Relaxed point defects in ScInP2O8 (I-4m2)

Each is one defect in a periodic cell, named by the atoms that it adds and removes. Nearby atoms may have rearranged, and its site needn't be the most stable one. Unless it was free, the lattice is the bulk crystal's, which may come from another functional.

P in place of one O atom (In8O63P17Sc8, charge +5), loosely relaxed in r2SCAN:
96
Lattice="6.6422 -6.6422 5.8467 6.6422 6.6422 5.8467 -6.6422 -6.6422 5.8467" pbc="T T T"
O 0.394 -1.357 1.844
P 0.146 -0.015 2.891
Sc 3.361 -3.41 3.051
O 1.17 -3.375 3.41
O -1.253 -3.331 3.508
O 1.283 -0.023 3.879
P 0.007 -3.339 4.43
In 3.364 0.02 4.511
O 3.366 2.184 4.812
O -3.421 -4.528 4.936
O 3.379 -4.531 4.878
O 3.313 -2.173 4.868
O -0.001 -4.545 5.367
O 0.033 -2.124 5.367
Sc 6.302 -6.265 5.638
P 3.335 -3.339 5.866
Sc 0.03 -0.006 5.865
O -2.245 -6.681 6.24
O 2.145 0.033 6.344
O 4.495 -6.702 6.384
O 2.103 -6.588 6.362
O 4.569 0.016 6.37
O 2.163 -3.359 6.85
O 4.521 -3.336 6.841
O 4.462 3.464 6.794
O -2.155 -3.344 6.894
P 3.276 -6.642 7.342
In 0.002 -3.282 7.304
In 6.661 -3.308 7.326
P 3.347 0.027 7.301
P -3.085 -6.689 7.459
In 6.348 2.985 7.497
O 6.815 -5.596 7.646
O -0.068 -7.746 7.77
O -0.09 -5.397 7.764
O 6.655 -1.266 7.794
O 0.084 -1.147 7.809
O 6.722 1.024 7.78
O -3.448 -5.446 8.162
O 3.377 1.261 8.233
O -3.182 -7.891 8.335
O 3.231 -7.847 8.289
O 3.358 -5.451 8.311
O 3.306 -1.169 8.27
Sc 3.351 -3.329 8.697
Sc 3.243 -9.918 8.79
P -0.026 -6.564 8.76
Sc 9.919 -3.212 8.776
P 6.663 -0.126 8.794
O -1.208 -9.905 9.237
O 1.19 -9.872 9.247
O 5.408 -3.361 9.278
O 7.817 -3.384 9.263
O 1.26 -3.338 9.284
O -1.152 -3.094 9.444
O 5.537 -6.844 9.528
O -1.21 -6.527 9.748
O 1.148 -6.54 9.741
O 7.823 -0.087 9.786
O 5.492 -0.046 9.773
O 1.155 0.128 9.832
In 3.383 0.1 10.084
P -0.013 -9.813 10.186
In 3.322 -6.687 10.219
P 6.62 -3.375 10.233
P 0.1 -3.296 10.241
In 9.895 -0.012 10.198
O 3.351 -8.815 10.719
O 3.276 -4.474 10.746
O 3.265 -2.054 10.734
O 9.863 -2.113 10.681
O -0.017 -10.999 11.184
O -0.022 -8.645 11.151
O 6.594 -4.595 11.16
O 6.618 -2.174 11.207
O 0.359 -1.932 11.241
O 0.075 -4.371 11.32
P 3.446 -3.282 11.623
P 3.315 -9.964 11.736
Sc 0.045 -6.664 11.678
P 9.921 -3.294 11.659
Sc 6.704 0.002 11.688
O 2.143 -6.662 12.134
O 4.549 -6.611 12.14
P 1.496 -1.534 12.336
O 2.089 -3.003 12.643
O 2.137 -9.897 12.719
O 8.77 -3.356 12.661
O 4.476 -3.305 12.702
P 3.338 -6.612 13.103
In 6.666 -3.295 13.132
O 6.692 -5.426 13.603
O 3.263 -5.383 14.033
O 3.357 -7.786 14.1
P 6.685 -6.583 14.592
O 5.427 -6.566 15.51

P in place of one O atom (In8O63P17Sc8, charge -1), loosely relaxed in r2SCAN:
96
Lattice="6.6422 -6.6422 5.8467 6.6422 6.6422 5.8467 -6.6422 -6.6422 5.8467" pbc="T T T"
O -0.23 -1.209 1.976
Sc -3.305 -3.327 2.941
O -1.189 -3.361 3.421
O 1.211 -3.302 3.388
O 1.163 -0.05 3.837
P 0.017 -3.332 4.367
In 3.339 -0.015 4.435
O -3.232 -4.45 4.812
O 3.288 -4.521 4.871
O 3.303 -2.174 4.91
O 3.298 2.136 4.907
O 0.059 -4.528 5.336
O 0.007 -2.129 5.322
P -3.294 -3.329 5.841
Sc 0.035 -6.647 5.862
P 3.305 -3.356 5.874
P 3.32 3.317 5.876
P -4.596 -6.997 6.243
O 4.418 -6.638 6.323
O 2.093 -0.026 6.337
O 4.506 -0.009 6.339
O 2.073 -6.695 6.35
O -1.846 -6.551 6.552
O -2.129 -3.327 6.839
O 2.136 -3.35 6.868
O 4.488 -3.369 6.851
O 4.49 3.294 6.866
P 3.26 -6.662 7.322
In 0.01 -3.335 7.306
In 6.66 -3.349 7.298
P 3.297 -0.021 7.296
In 6.663 3.351 7.285
P -3.076 -6.662 7.444
O -0.113 -1.184 7.711
O 0.077 -7.832 7.839
O 0.172 -5.456 7.838
O 6.535 -5.478 7.779
O 6.597 -1.188 7.781
O 6.63 1.174 7.78
O 3.318 -1.223 8.248
O 3.299 1.189 8.243
O 3.312 -7.863 8.272
O 3.275 -5.461 8.267
O -3.169 -5.448 8.421
O -3.002 -7.856 8.459
Sc -3.298 -9.974 8.786
P 6.585 -6.657 8.751
P 0.082 -6.639 8.804
Sc -3.299 -3.358 8.784
Sc 3.345 -3.366 8.796
P 6.616 -0.006 8.757
O -1.191 -3.395 9.235
O 5.488 -3.37 9.235
O -1.201 -9.971 9.266
O 1.203 -9.995 9.286
O 7.878 -3.303 9.256
O 1.211 -3.248 9.314
O 1.048 0.027 9.635
O 7.791 -0.028 9.743
O 1.24 -6.681 9.811
O -1.084 -6.585 9.799
O 5.452 -6.601 9.805
O 5.457 0.011 9.759
P -0.008 -9.96 10.231
P -0.019 -3.32 10.231
P 6.673 -3.333 10.214
In 3.344 0.002 10.165
In 9.883 -0.025 10.217
In 3.333 -6.683 10.252
O 3.549 -2.307 10.642
O 3.324 -8.774 10.723
O 3.314 -4.603 10.726
O 9.983 -2.161 10.723
O -0.063 -11.153 11.192
O -0.001 -8.763 11.195
O 0.035 -4.513 11.207
O 6.701 -4.534 11.165
O -0.177 -2.126 11.171
O 6.639 -2.137 11.186
Sc 13.028 0.041 11.577
Sc 6.613 -6.65 11.653
Sc 0.014 -6.639 11.697
P 3.38 -3.403 11.684
O 2.075 -6.685 12.23
O 4.479 -6.667 12.212
O 2.167 -10.014 12.67
O 2.191 -3.352 12.663
O 4.526 -3.423 12.71
O 8.783 -3.298 12.706
P 3.28 -6.672 13.171
In 6.653 -3.32 13.152
O 6.537 -5.47 13.531
O 3.285 -7.882 14.123
O 3.26 -5.465 14.125
P 6.527 -6.637 14.532
O 5.329 -6.617 15.5

P in place of one O atom (In8O63P17Sc8, charge +2, atomic moments summing to 0.7 μB), loosely relaxed in r2SCAN:
96
Lattice="6.6422 -6.6422 5.8467 6.6422 6.6422 5.8467 -6.6422 -6.6422 5.8467" pbc="T T T"
O -0.316 -1.237 1.721
Sc -3.312 -3.315 2.951
O -1.182 -3.328 3.419
O 1.217 -3.231 3.422
P 1.709 -0.838 3.558
P -0.007 -3.316 4.395
In 3.581 0.225 4.617
O 3.308 -4.502 4.849
O 3.474 -2.159 4.834
O -3.262 -4.503 4.882
O 3.303 2.257 4.858
O 0.038 -4.522 5.336
O 0.007 -2.102 5.352
P 3.365 -3.316 5.839
P -3.295 -3.318 5.853
O 4.463 -6.565 6.306
O -4.603 -6.48 6.277
O -2.192 -6.796 6.446
O 2.074 -6.635 6.398
O 2.101 0.028 6.438
O 4.553 0.036 6.485
O -2.123 -3.309 6.847
O 2.173 -3.278 6.806
O 4.518 -3.355 6.851
O 4.494 3.319 6.852
P -3.442 -6.541 7.248
P 3.303 -6.62 7.315
In 0.03 -3.358 7.306
In 6.653 -3.322 7.3
In 6.626 3.249 7.26
P 3.293 0.006 7.398
O 6.597 -5.496 7.718
O 0.024 -7.846 7.774
O -0.042 -5.502 7.765
O -0.036 -1.193 7.793
O 6.638 -1.19 7.805
O 6.681 1.157 7.826
O -3.844 -7.846 8.175
O 3.378 -7.822 8.278
O -3.337 -5.445 8.286
O 3.337 -5.435 8.298
O 3.322 -1.212 8.325
O 3.307 1.21 8.347
P 6.528 -6.745 8.565
P 0.037 -6.67 8.753
Sc 3.332 -3.336 8.778
P 6.632 -0.024 8.804
O -1.173 -9.967 9.244
O 1.202 -3.406 9.235
O 7.851 -3.349 9.247
O 1.225 -9.974 9.279
O -1.208 -3.365 9.255
O 5.448 -3.376 9.279
O 1.202 -6.648 9.744
O 1.146 -0.008 9.743
O -1.134 -6.72 9.75
O 5.626 -6.673 9.781
O 5.46 -0.017 9.801
O 7.804 -0.043 9.798
P 0.019 -9.968 10.227
In 3.335 -6.646 10.222
P 0.002 -3.37 10.202
P 6.659 -3.377 10.223
In 3.304 -0.015 10.239
In 9.916 0.012 10.252
O 3.347 -8.785 10.707
O 3.362 -4.516 10.718
O 3.263 -2.162 10.733
O 9.97 -2.079 10.731
O 0.036 -2.159 11.137
O -0.018 -11.171 11.178
O 0.018 -8.768 11.196
O -0.027 -4.574 11.176
O 6.721 -4.6 11.169
O 6.643 -2.184 11.201
Sc 0.067 -6.684 11.725
P 3.305 -3.345 11.707
P 9.961 -3.237 11.727
Sc 6.646 -0.048 11.705
Sc 6.57 -6.645 11.84
O 2.121 -6.657 12.187
O 4.508 -6.653 12.191
O 2.165 -9.969 12.681
O 2.134 -3.416 12.698
O 4.48 -3.296 12.712
O 8.791 -3.273 12.71
In 6.661 -3.329 13.149
P 3.307 -6.669 13.156
O 6.586 -5.476 13.641
O 3.305 -7.859 14.114
O 3.313 -5.475 14.125
Sc 3.329 -9.91 14.61
P 6.612 -6.659 14.624
Sc 3.389 -3.456 14.627
O 5.423 -6.66 15.589
Sc 6.552 -6.646 17.426

P in place of one O atom (In8O63P17Sc8, charge +4, atomic moments summing to 0.7 μB), loosely relaxed in r2SCAN:
96
Lattice="6.6422 -6.6422 5.8467 6.6422 6.6422 5.8467 -6.6422 -6.6422 5.8467" pbc="T T T"
O -0.26 -1.276 1.766
P -0.093 -0.161 2.784
O -1.145 -3.299 3.385
O 1.262 -2.883 3.466
P 1.862 -1.363 3.737
P -0.082 -3.241 4.44
In 3.661 0.371 4.591
O 3.244 -4.442 4.788
O 3.168 -2.066 4.764
O -3.267 -4.544 4.864
O 3.221 2.314 4.855
O 0.096 -4.463 5.286
O 0.029 -2.017 5.348
P -3.296 -3.364 5.843
P 3.256 -3.322 5.828
O -4.603 -6.631 6.34
O 4.512 -6.526 6.321
O 2.143 0.049 6.321
O 2.115 -6.599 6.38
O -2.192 -6.819 6.545
O 4.568 0.04 6.457
O 4.473 -3.206 6.708
O -2.116 -3.369 6.833
O 2.097 -3.293 6.799
O 4.469 3.317 6.85
In 6.579 3.231 7.177
P -3.46 -6.642 7.325
P 3.335 -6.585 7.314
In 6.651 -3.309 7.307
In -0.014 -3.351 7.354
P 3.297 0.018 7.36
O 0.073 -7.85 7.758
O -0.038 -5.501 7.751
O 6.762 -5.545 7.835
O -0.006 -1.166 7.79
O 6.623 -1.15 7.81
O 6.732 1.209 7.857
O -3.741 -7.983 8.304
O 3.399 -7.791 8.279
O 3.366 -5.389 8.28
O 3.277 -1.197 8.29
O 3.27 1.221 8.302
O -3.46 -5.562 8.405
P 0.051 -6.674 8.738
Sc 3.293 -9.957 8.787
Sc 3.312 -3.317 8.781
Sc 9.93 -3.263 8.755
P 6.638 0.008 8.817
O 1.183 -3.393 9.238
O 5.438 -3.379 9.227
O 7.836 -3.284 9.236
O 1.211 -10.003 9.288
O -1.189 -9.937 9.292
O -1.239 -3.382 9.256
O -1.129 -6.768 9.728
O 1.206 -6.634 9.736
O 5.622 -6.697 9.813
O 1.149 0.007 9.773
O 5.456 0.031 9.81
O 7.809 -0.038 9.814
In 3.324 -6.66 10.21
P -0.02 -3.377 10.194
P 6.638 -3.348 10.2
In 3.304 -0.022 10.243
P 0.025 -9.974 10.258
In 9.927 0.012 10.258
O 3.359 -8.824 10.702
O 3.33 -4.527 10.69
O 3.276 -2.168 10.719
O 9.991 -2.041 10.734
O 6.72 -4.571 11.146
O 0.004 -2.173 11.142
O -0.029 -11.169 11.227
O 0.051 -8.77 11.214
O -0.057 -4.593 11.155
O 6.591 -2.164 11.184
Sc 0.085 -6.699 11.723
P 3.3 -3.362 11.676
P 9.938 -3.187 11.73
Sc 6.666 -0.067 11.709
Sc 6.574 -6.565 11.847
O 2.125 -6.692 12.176
O 4.515 -6.669 12.177
O 2.171 -10.018 12.678
O 2.149 -3.423 12.704
O 4.507 -3.356 12.657
O 8.776 -3.198 12.718
P 3.314 -6.723 13.133
In 6.685 -3.308 13.142
O 6.6 -5.451 13.655
O 3.32 -7.897 14.098
O 3.314 -5.529 14.114
Sc 3.525 -3.579 14.493
P 6.623 -6.644 14.638
O 5.429 -6.645 15.597
Sc 6.574 -6.655 17.449

P in place of one Sc atom (In8O64P17Sc7, charge +2), loosely relaxed in r2SCAN:
96
Lattice="6.6422 -6.6422 5.8467 6.6422 6.6422 5.8467 -6.6422 -6.6422 5.8467" pbc="T T T"
O -0.117 -1.264 2.112
O 1.196 -3.337 3.428
O -1.207 -3.377 3.465
O 1.081 0.088 3.965
In 3.245 -0.003 4.348
P 0.006 -3.327 4.399
O -3.383 -4.489 4.843
O 3.321 -2.149 4.801
O 3.293 2.141 4.831
O 3.352 -4.507 4.856
O 0.059 -4.52 5.38
O -0.009 -2.112 5.364
P 3.342 -3.306 5.825
P 3.341 3.307 5.84
P 6.468 -6.059 6.051
O -5.276 -6.594 6.192
O 4.538 -0.023 6.202
O -2.721 -6.655 6.282
O 2.425 -6.647 6.28
O 4.861 -6.521 6.323
O 2.124 -0.018 6.402
O -2.178 -3.352 6.815
O 2.173 -3.288 6.819
O 4.533 -3.321 6.798
O 4.522 3.285 6.814
In 6.648 3.353 7.25
P -3.862 -6.628 7.259
P 3.525 -6.608 7.339
In -0.006 -3.341 7.31
P 3.408 -0.012 7.253
In 6.638 -3.153 7.412
O 0.045 -7.88 7.696
O 0.026 -5.557 7.685
O 6.516 -5.525 7.697
O 6.645 -1.094 7.803
O 6.652 1.226 7.787
O -0.101 -1.192 7.982
O -3.844 -7.842 8.167
O 3.544 -7.838 8.21
O -3.782 -5.422 8.177
O 3.446 -5.408 8.245
O 3.532 -1.22 8.201
O 3.537 1.201 8.187
P -0.027 -6.713 8.703
Sc -3.313 -3.33 8.75
Sc 3.305 -3.296 8.766
P 6.713 0.08 8.787
Sc 3.393 3.273 8.76
Sc 9.887 3.299 8.75
P 6.551 -6.718 8.851
P 0.235 0.005 8.862
O -1.208 -3.464 9.218
O 1.196 -3.445 9.208
O 1.188 -10.066 9.34
O -1.23 -10.04 9.335
O 7.839 -3.351 9.272
O 5.45 -3.32 9.295
O 1.573 0.05 9.456
O -1.264 -6.732 9.594
O 1.14 -6.73 9.714
O 7.929 0.047 9.729
O 5.4 -6.536 9.817
O 5.6 0.045 9.858
In 3.493 -0.015 10.103
P -0.023 -9.958 10.235
P -0.002 -3.44 10.198
In 10.087 -0.012 10.187
In 3.279 -6.646 10.261
P 6.653 -3.319 10.26
O 3.323 -8.776 10.66
O 3.37 -4.523 10.698
O 3.248 -2.176 10.684
O 10.021 -2.148 10.701
O -0.004 -4.677 11.118
O -0.014 -8.814 11.226
O 0.012 -2.276 11.162
O 6.698 -2.093 11.176
O 6.636 -4.499 11.257
O -0.031 -11.19 11.393
P 3.294 -9.947 11.664
Sc -0.01 -6.629 11.67
P 3.313 -3.343 11.682
Sc 6.875 -0.005 11.658
Sc 6.62 -6.641 11.773
O 4.549 -6.68 12.184
O 2.146 -6.656 12.254
O 2.114 -9.874 12.653
O 2.142 -3.452 12.672
O 4.476 -3.25 12.697
O 8.815 -3.315 12.698
P 3.382 -6.66 13.169
In 6.641 -3.364 13.162
O 6.56 -5.485 13.738
O 3.429 -7.846 14.163
O 3.462 -5.467 14.152
O 5.969 -6.536 16.076

P in place of one Sc atom (In8O64P17Sc7, charge +1, atomic moments summing to 0.7 μB), loosely relaxed in r2SCAN:
96
Lattice="6.6422 -6.6422 5.8467 6.6422 6.6422 5.8467 -6.6422 -6.6422 5.8467" pbc="T T T"
O -0.086 -1.288 2.02
Sc 3.275 -3.301 2.916
P -0.023 -0.073 2.869
O -1.206 -3.349 3.442
O 1.2 -3.344 3.424
O 1.178 0.107 3.79
P 0.001 -3.317 4.385
In 3.338 0.004 4.378
O -3.287 -4.501 4.851
O 3.323 -4.505 4.863
O 3.312 -2.144 4.855
O 3.283 2.156 4.871
O 0.009 -2.092 5.329
O 0.011 -4.503 5.378
Sc -0.022 -6.645 5.848
P 6.123 -6.124 5.846
P 3.313 -3.315 5.843
O 2.225 -6.641 6.298
O 4.61 -6.466 6.268
O 4.5 -0.01 6.311
O -2.031 -6.677 6.391
O -4.436 -6.612 6.375
O 2.089 -0.013 6.361
O -2.159 -3.287 6.818
O 2.144 -3.311 6.834
O 4.502 -3.332 6.825
O 4.499 3.283 6.838
In 6.652 3.348 7.239
P -3.263 -6.647 7.326
P 3.337 -6.595 7.328
In -0.004 -3.338 7.313
P 3.315 -0.004 7.305
In 6.651 -3.222 7.385
O 6.505 -5.57 7.547
O 0.083 -7.883 7.778
O 0.082 -5.53 7.78
O 6.607 -1.133 7.784
O 6.612 1.206 7.767
O -0.114 -1.178 7.898
O 3.47 -7.825 8.189
O 3.351 -5.404 8.25
O 3.345 1.204 8.248
O -3.282 -7.849 8.303
O -3.22 -5.447 8.306
O 3.346 -1.206 8.262
P 0.059 -6.704 8.767
Sc -3.278 -3.363 8.771
Sc 3.297 -3.276 8.776
P 0.071 0.019 8.822
P 6.591 0.049 8.768
Sc 3.379 3.26 8.767
O -1.196 -3.427 9.23
O 1.204 -3.362 9.233
O 1.18 -10.112 9.346
O -1.241 -10 9.287
O 5.457 -3.372 9.266
O 7.849 -3.359 9.253
O 5.472 -6.547 9.726
O 1.287 0.077 9.668
O -1.115 -6.725 9.754
O 1.238 -6.73 9.756
O 5.435 0.031 9.77
O 7.774 0.031 9.75
P -0.05 -9.982 10.209
In 3.346 -6.648 10.246
P 0.003 -3.381 10.211
P 6.657 -3.341 10.237
In 9.865 -0.012 10.15
In 3.291 -0.013 10.292
O 3.285 -8.795 10.669
O 3.327 -4.511 10.699
O 3.343 -2.165 10.698
O 9.998 -2.128 10.724
O 0.035 -4.615 11.143
O -0.005 -8.87 11.238
O 6.669 -4.526 11.219
O -0.032 -2.208 11.162
O 6.662 -2.121 11.164
O -0.174 -11.256 11.27
P 3.312 -9.964 11.675
Sc -0.002 -6.622 11.686
Sc 6.638 -6.64 11.691
P 3.334 -3.336 11.69
P 9.963 -3.314 11.707
O 2.116 -6.666 12.218
O 4.524 -6.67 12.162
O 2.128 -9.998 12.661
O 2.165 -3.343 12.685
O 4.508 -3.329 12.683
O 8.793 -3.285 12.712
P 3.338 -6.659 13.144
In 6.647 -3.35 13.136
O 6.547 -5.477 13.657
O 3.357 -7.851 14.127
O 3.368 -5.46 14.114
O 5.565 -6.507 15.833

P in place of one In atom (In7O64P17Sc8, charge +2), loosely relaxed in r2SCAN:
96
Lattice="6.6422 -6.6422 5.8467 6.6422 6.6422 5.8467 -6.6422 -6.6422 5.8467" pbc="T T T"
O -0.023 -1.085 1.891
O 1.12 -3.248 3.439
O -1.321 -3.249 3.572
O 1.153 0.146 3.814
P -0.066 -3.237 4.436
In 3.351 0.007 4.386
O 3.357 -4.547 4.833
O -3.693 -4.533 4.897
O 3.468 -2.173 4.918
O 3.529 2.134 4.926
O 0.003 -2.03 5.392
O -0.016 -4.407 5.459
Sc -0.028 -6.592 5.831
P 3.454 -3.394 5.808
Sc 6.633 -0.01 5.936
P 3.415 3.321 5.888
O 2.117 -6.693 6.344
O -2.157 -6.639 6.346
O 2.127 -0.004 6.295
O -4.56 -6.696 6.353
O 4.525 -6.645 6.364
O 4.531 0.014 6.364
O 4.736 -3.559 6.816
O -2.627 -3.353 6.87
O 2.36 -3.355 6.869
P 6.486 -3.799 6.988
O 4.512 3.321 6.97
P -3.354 -6.665 7.319
P 3.312 -6.67 7.316
In 0.132 -3.299 7.318
P 3.315 -0.007 7.296
In 6.642 3.36 7.317
O 6.601 -5.379 7.572
O -0.021 -7.85 7.712
O 0.018 -1.15 7.749
O 0.013 -5.496 7.811
O 6.68 -1.019 7.823
O 6.631 1.32 7.782
O 3.341 -1.228 8.243
O -3.359 -7.871 8.287
O 3.311 -7.86 8.307
O -3.344 -5.471 8.294
O 3.294 -5.457 8.273
O 3.258 1.187 8.274
P 6.609 -6.566 8.722
O 5.991 -3.34 8.664
Sc 9.915 3.309 8.734
Sc 3.252 -9.976 8.805
P -0.013 -6.707 8.76
Sc 3.374 -3.344 8.775
P 6.638 0.143 8.782
Sc -3.178 -3.336 8.872
O -1.081 -3.323 9.165
O -1.301 -9.974 9.301
O 1.077 -9.955 9.285
O 1.299 -3.328 9.267
O 8.239 -3.293 9.514
O 5.424 -6.528 9.663
O 1.156 0.026 9.736
O -1.183 -6.757 9.751
O 1.146 -6.763 9.766
O 5.453 0.189 9.774
O 7.799 0.185 9.803
P 6.868 -3.264 10.052
P -0.114 -9.944 10.215
In 3.252 -6.659 10.238
P 0.071 -3.377 10.2
In 3.325 -0.003 10.227
In 9.925 -0.044 10.221
O 3.446 -2.158 10.643
O 3.455 -4.482 10.659
O 2.879 -8.811 10.809
O 10.193 -2.139 10.769
O 6.527 -2.055 10.921
O 6.549 -4.443 11
O 0.018 -4.573 11.133
O 0.016 -2.178 11.172
O -0.118 -11.182 11.278
O -0.14 -8.931 11.413
Sc -0.019 -0.142 11.595
P 2.873 -10.017 11.734
Sc 6.621 -6.576 11.653
P 3.388 -3.314 11.664
O 4.503 -6.69 12.151
O 2.11 -6.565 12.189
O 2.175 -3.312 12.605
O 8.798 -3.31 12.632
O 4.523 -3.3 12.697
O 1.535 -10.142 12.772
In 6.638 -3.295 13.021
P 3.313 -6.634 13.146
O 6.632 -5.435 13.571
O 3.278 -7.828 14.123
O 3.356 -5.421 14.09
P 6.637 -6.613 14.572
O 5.462 -6.621 15.567

P in place of one In atom (In7O64P17Sc8, charge +1, atomic moments summing to 0.7 μB), loosely relaxed in r2SCAN:
96
Lattice="6.6422 -6.6422 5.8467 6.6422 6.6422 5.8467 -6.6422 -6.6422 5.8467" pbc="T T T"
O -0.023 -1.086 1.894
Sc -3.315 -3.33 2.932
O -1.154 -3.265 3.402
O 1.252 -3.259 3.414
O 1.145 0.137 3.823
P 0.043 -3.269 4.371
In 3.353 0.039 4.372
O -3.233 -4.493 4.821
O 3.349 -4.545 4.864
O 3.45 -2.167 4.923
O 3.336 2.141 4.87
O 0.05 -4.465 5.342
O 0.052 -2.061 5.329
P 3.326 -3.376 5.813
P -3.298 -3.325 5.833
Sc 6.634 -0.034 5.909
O -2.149 -6.681 6.344
O 2.105 -6.655 6.33
O -4.561 -6.636 6.35
O 4.512 -6.642 6.337
O 2.112 -0.032 6.297
O 4.51 0.02 6.336
O -2.098 -3.294 6.804
O 4.574 -3.497 6.898
O 2.226 -3.335 6.851
O 4.472 3.326 6.852
P 3.299 -6.656 7.296
P -3.348 -6.65 7.307
P 6.103 -3.852 7.293
In -0.025 -3.322 7.292
P 3.305 -0.017 7.284
In 6.633 3.304 7.3
O 0.001 -5.483 7.742
O 6.463 -5.38 7.693
O -0.002 -7.839 7.765
O 0.014 -1.16 7.792
O 6.598 -1.133 7.807
O 6.665 1.23 7.788
O 3.321 -1.23 8.241
O 3.271 1.181 8.249
O 3.302 -7.852 8.26
O -3.364 -7.843 8.293
O -3.316 -5.446 8.256
O 3.309 -5.444 8.257
P -0.01 -6.648 8.752
P 6.579 -6.628 8.779
Sc 3.224 -3.325 8.824
P 6.63 0.032 8.762
O 5.568 -3.477 8.988
O -1.216 -3.329 9.248
O -1.201 -10.035 9.302
O 7.952 -3.394 9.306
O 1.18 -3.329 9.261
O 1.188 -10.062 9.404
O -1.192 -6.62 9.721
O 1.165 -6.629 9.736
O 5.408 -6.603 9.726
O 7.8 0.042 9.773
O 1.165 0.05 9.769
O 5.461 0.101 9.771
P 6.723 -3.345 10.143
In 3.26 -6.676 10.23
P -0.035 -3.348 10.219
In 9.924 -0.052 10.209
In 3.344 0.032 10.219
P -0.036 -9.873 10.295
O 3.357 -8.798 10.668
O 3.368 -4.483 10.687
O 3.365 -2.148 10.668
O 9.975 -2.149 10.705
O 6.531 -2.121 11.034
O -0.086 -8.646 11.137
O 6.562 -4.512 11.136
O -0.016 -4.529 11.19
O -0.02 -2.134 11.179
O -0.166 -11.032 11.448
Sc -0.012 -0.089 11.615
Sc 6.63 -6.616 11.696
P 3.343 -3.309 11.684
P 9.95 -3.323 11.689
Sc 6.624 0.016 11.66
O 2.131 -6.624 12.176
O 4.532 -6.633 12.183
O 2.178 -9.998 12.632
O 2.152 -3.299 12.644
O 4.501 -3.298 12.693
O 8.756 -3.314 12.673
P 3.326 -6.629 13.144
In 6.638 -3.314 13.141
O 6.658 -5.453 13.592
O 3.333 -7.824 14.111
O 3.32 -5.423 14.103
Sc 3.28 -9.964 14.528
P 6.645 -6.612 14.601
Sc 3.338 -3.324 14.586
O 5.472 -6.588 15.598

In in place of one O atom (In9O63P16Sc8, charge +1), loosely relaxed in r2SCAN:
96
Lattice="6.6422 -6.6422 5.8467 6.6422 6.6422 5.8467 -6.6422 -6.6422 5.8467" pbc="T T T"
O -0.431 -1.235 1.73
O -1.19 -3.353 3.418
O 1.218 -3.173 3.431
In 1.726 -0.991 3.905
P -0.026 -3.327 4.387
In 3.686 0.353 4.529
O 3.278 -4.569 4.847
O 3.485 -2.27 4.841
O 3.329 2.334 4.84
O -3.298 -4.492 4.881
O 0.031 -4.501 5.345
O 0.043 -2.064 5.3
P -3.298 -3.309 5.846
P 3.362 -3.407 5.852
O -2.126 -6.672 6.305
O -4.568 -6.62 6.332
O 4.437 -6.556 6.296
O 2.044 -6.647 6.38
O 4.511 0.047 6.479
O 1.995 0.014 6.605
O -2.11 -3.277 6.821
O 2.161 -3.303 6.805
O 4.513 -3.425 6.862
O 4.494 3.339 6.85
In 6.628 3.286 7.244
P -3.333 -6.648 7.255
P 3.274 -6.621 7.297
In 6.649 -3.354 7.303
In 0.028 -3.341 7.321
P 3.271 0.002 7.413
O 6.51 -5.51 7.713
O 0.004 -7.834 7.768
O 0.005 -5.484 7.773
O -0.097 -1.186 7.797
O 6.641 -1.188 7.786
O 6.687 1.174 7.798
O -3.371 -7.943 8.097
O 3.34 -7.834 8.244
O -3.277 -5.435 8.185
O 3.279 -5.43 8.267
O 3.356 -1.222 8.345
O 3.323 1.213 8.367
P 6.431 -6.748 8.626
P 0.083 -6.66 8.747
Sc 3.32 -9.962 8.787
Sc 3.333 -3.336 8.785
P 6.634 -0.012 8.775
O -1.152 -9.98 9.245
O 1.203 -3.37 9.235
O 7.847 -3.351 9.238
O 1.232 -9.954 9.273
O -1.204 -3.361 9.255
O 5.445 -3.37 9.291
O 1.253 -6.677 9.726
O 1.146 -0.022 9.739
O -1.04 -6.679 9.787
O 5.424 -6.606 9.788
O 5.462 0.001 9.758
O 7.801 -0.022 9.773
P 0.035 -9.972 10.231
In 3.32 -6.645 10.211
P 0.007 -3.36 10.203
P 6.661 -3.362 10.22
In 9.914 0.007 10.24
In 3.301 -0.011 10.255
O 3.349 -8.782 10.695
O 3.303 -4.521 10.697
O 3.299 -2.171 10.744
O 9.951 -2.033 10.742
O 0.033 -2.155 11.144
O 0.018 -11.179 11.172
O 0.013 -8.78 11.203
O -0.009 -4.564 11.171
O 6.728 -4.577 11.174
O 6.657 -2.168 11.192
Sc 13.206 -0.012 11.636
Sc 0.06 -6.685 11.723
P 3.312 -3.363 11.701
P 9.965 -3.195 11.726
Sc 6.626 -0.038 11.681
Sc 6.529 -6.566 11.856
O 2.108 -6.665 12.191
O 4.493 -6.644 12.209
O 2.166 -9.941 12.677
O 2.151 -3.406 12.708
O 4.519 -3.408 12.662
O 8.792 -3.272 12.705
In 6.674 -3.313 13.149
P 3.29 -6.667 13.163
O 6.542 -5.458 13.676
O 3.296 -7.861 14.115
O 3.295 -5.471 14.124
Sc 3.324 -9.932 14.585
P 6.596 -6.66 14.64
Sc 3.461 -3.429 14.592
O 5.425 -6.663 15.622
